Relaxed structures: R-3m NaInSe2(10-14) on Fd-3m Ge(110)

2 cells of NaInSe2(10-14) on 3 of Ge(110), with [1-210] along [1-10]; the film is strained by +2.4% and +0.5% in the plane and −0.5% along its normal. The learned potential PET-MAD placed the film on the substrate, for up to three pairs of terminations. DFT then relaxed up to 6 Å on each side of the interface, with the rest of the substrate held and the rest of the film rigid, and the same atoms of each slab alone.

The interface (66 Ge, 6 H, 16 In, 16 Na and 32 Se atoms), relaxed in r2SCAN+rVV10:
136
Lattice="4.0008 0 0 0 16.974 0 0 0 57.6" pbc="T T F"
H 0.011 1.942 6.782
H 2.002 5.136 6.778
H 0.011 7.6 6.782
H 2.002 10.793 6.778
H 0.011 13.258 6.782
H 2.002 16.451 6.778
Ge 0.004 2.852 8.024
Ge 2.004 4.229 8.024
Ge 0.004 8.509 8.024
Ge 2.004 9.887 8.024
Ge 0.004 14.168 8.024
Ge 2.004 15.545 8.024
Ge 2.004 0.001 9.995
Ge 0.004 1.418 9.995
Ge 2.004 5.659 9.995
Ge 0.004 7.076 9.995
Ge 2.004 11.317 9.995
Ge 0.004 12.734 9.995
Ge 0.002 2.829 11.998
Ge 2.003 4.246 11.997
Ge 0.002 8.487 11.998
Ge 2.003 9.904 11.997
Ge 0.002 14.145 11.998
Ge 2.003 15.562 11.997
Ge 2 0 13.998
Ge 0 1.415 13.998
Ge 2 5.658 13.998
Ge 0 7.072 13.998
Ge 2 11.316 13.998
Ge 0 12.73 13.998
Ge 0 2.829 15.999
Ge 2 4.244 15.999
Ge 0 8.487 15.999
Ge 2 9.902 15.999
Ge 0 14.145 15.999
Ge 2 15.559 15.999
Ge 2 0 17.999
Ge 0 1.415 17.999
Ge 2 5.658 17.999
Ge 0 7.072 17.999
Ge 2 11.316 17.999
Ge 0 12.73 17.999
Ge 0 2.829 19.999
Ge 2 4.244 19.999
Ge 0 8.487 19.999
Ge 2 9.902 19.999
Ge 0 14.145 19.999
Ge 2 15.559 19.999
Ge 2 0 22
Ge 0 1.415 22
Ge 2 5.658 22
Ge 0 7.072 22
Ge 2 11.316 22
Ge 0 12.73 22
Ge 4 2.853 23.945
Ge 1.999 4.21 23.925
Ge 4 8.505 24.024
Ge 2 15.503 23.956
Ge 2 9.952 24.07
Ge 4 14.087 24.096
Ge 1.999 0.118 25.767
Ge 3.999 1.473 25.94
Ge 1.999 5.507 25.943
Ge 3.999 6.878 25.864
Ge 1.998 11.3 26.193
Ge 3.999 12.752 26.26
Ge 3.997 8.306 27.787
Ge 0 3.009 27.857
Ge 1.998 15.971 27.863
Ge 2.001 4.4 28.11
Ge 1.997 9.681 28.051
Ge 3.999 14.612 28.052
Se 3.994 7.269 30.087
In 1.998 0.165 30.239
Se 3.999 2.039 30.231
Se 3.998 14.956 30.586
In 1.995 9.2 30.701
Na 1.996 12.982 30.713
Na 1.987 5.151 30.766
Se 3.996 11.027 31.019
Se 1.996 0.409 33.148
Se 1.994 8.802 33.428
In 3.996 2.254 33.503
Se 1.995 4.205 33.519
Na 3.994 6.675 33.541
Na 3.995 14.946 33.497
In 3.995 10.833 33.61
Se 1.995 12.776 33.726
Se 3.994 2.325 36.289
Se 3.994 10.812 36.289
Na 1.995 0.006 36.374
In 1.995 4.248 36.372
Na 1.995 8.493 36.374
In 1.995 12.735 36.372
Se 3.997 6.175 36.459
Se 3.997 14.662 36.459
Se 1.994 4.281 39.142
Se 1.994 12.768 39.142
Na 3.996 1.963 39.227
In 3.995 6.205 39.225
Na 3.996 10.45 39.227
In 3.995 14.692 39.225
Se 1.997 8.132 39.312
Se 1.997 16.619 39.312
Se 3.994 6.238 41.996
Se 3.994 14.725 41.996
Na 1.995 3.92 42.081
In 1.995 8.162 42.079
Na 1.995 12.407 42.081
In 1.995 16.649 42.079
Se 3.997 1.601 42.166
Se 3.997 10.088 42.166
Se 1.994 8.195 44.849
Se 1.994 16.682 44.849
In 3.995 1.631 44.932
Na 3.996 5.876 44.934
In 3.995 10.118 44.932
Na 3.996 14.364 44.934
Se 1.997 3.558 45.019
Se 1.997 12.045 45.019
Se 3.996 1.664 47.71
Se 3.997 5.535 47.73
Se 3.996 10.151 47.71
Se 3.997 14.022 47.73
In 1.996 3.578 47.803
In 1.996 12.065 47.803
Na 1.996 7.847 47.85
Na 1.996 16.334 47.85
In 4 5.716 50.372
In 4 14.203 50.372
Se 1.994 3.746 50.556
Se 1.994 12.233 50.556
Na 0.001 1.343 50.656
Na 0.001 9.83 50.656
Se 2.001 7.472 50.843
Se 2.001 15.959 50.843

The strained slab of R-3m NaInSe2(10-14) alone (16 In, 16 Na and 32 Se atoms), relaxed in r2SCAN+rVV10:
64
Lattice="4.0008 0 0 0 16.974 0 0 0 33.6" pbc="T T F"
Se 3.99 6.905 6.605
Se 3.988 15.392 6.605
Na 1.99 4.535 6.773
Na 1.994 13.021 6.772
Se 3.992 2.127 6.885
Se 3.991 10.614 6.885
In 1.989 0.166 7.078
In 1.99 8.653 7.078
Na 3.991 6.503 9.598
Na 3.99 14.99 9.598
Se 1.99 0.327 9.719
In 3.991 2.289 9.65
Se 1.991 4.203 9.726
Se 1.99 8.814 9.719
In 3.991 10.775 9.65
Se 1.99 12.69 9.725
Se 3.99 2.307 12.438
Se 3.99 10.794 12.438
In 1.991 4.231 12.521
Na 1.991 8.476 12.524
In 1.991 12.718 12.521
Na 1.991 16.963 12.524
Se 3.993 6.158 12.609
Se 3.993 14.645 12.609
Se 1.99 4.264 15.292
Se 1.99 12.751 15.292
Na 3.991 1.946 15.377
In 3.991 6.188 15.375
Na 3.991 10.433 15.377
In 3.991 14.675 15.375
Se 1.992 8.114 15.462
Se 1.992 16.601 15.462
Se 3.99 6.221 18.145
Se 3.99 14.708 18.145
Na 1.991 3.903 18.231
In 1.991 8.145 18.229
Na 1.991 12.39 18.231
In 1.991 16.632 18.229
Se 3.993 1.584 18.316
Se 3.993 10.071 18.316
Se 1.99 8.177 20.999
Se 1.99 16.664 20.999
In 3.991 1.614 21.082
Na 3.991 5.859 21.084
In 3.991 10.101 21.082
Na 3.991 14.346 21.084
Se 1.992 3.541 21.169
Se 1.992 12.028 21.169
Se 3.991 1.647 23.86
Se 3.993 5.518 23.88
Se 3.991 10.134 23.86
Se 3.993 14.005 23.88
In 1.992 3.561 23.953
Na 1.992 7.829 24
In 1.992 12.048 23.953
Na 1.992 16.316 24
In 3.995 5.699 26.522
In 3.995 14.185 26.522
Se 1.99 3.729 26.706
Se 1.99 12.216 26.706
Na 3.998 1.326 26.805
Na 3.998 9.813 26.805
Se 1.996 7.455 26.993
Se 1.996 15.942 26.993
